Relaxed surfaces of Cr3Pt2N2 (P-3m1)

Miller indices refer to the conventional cell with roughly a = 2.7 Å, c = 11.6 Å. A slab's termination, or an adsorbate's site, needn't be the most stable one. Unless it was free, the lattice is the bulk crystal's, which may come from another functional.

A (0001) slab (3 Cr, 2 N and 2 Pt atoms), relaxed in PBEsol:
7
Lattice="2.6933 0 0 -1.3466 2.3325 0 0 0 23.4265" pbc="T T F"
Pt 1.347 0.777 7.134
Cr 0 0 9.23
N 1.347 0.777 10.401
Cr 0 0 11.713
N 0 1.555 13.026
Cr 0 0 14.197
Pt 0 1.555 16.292
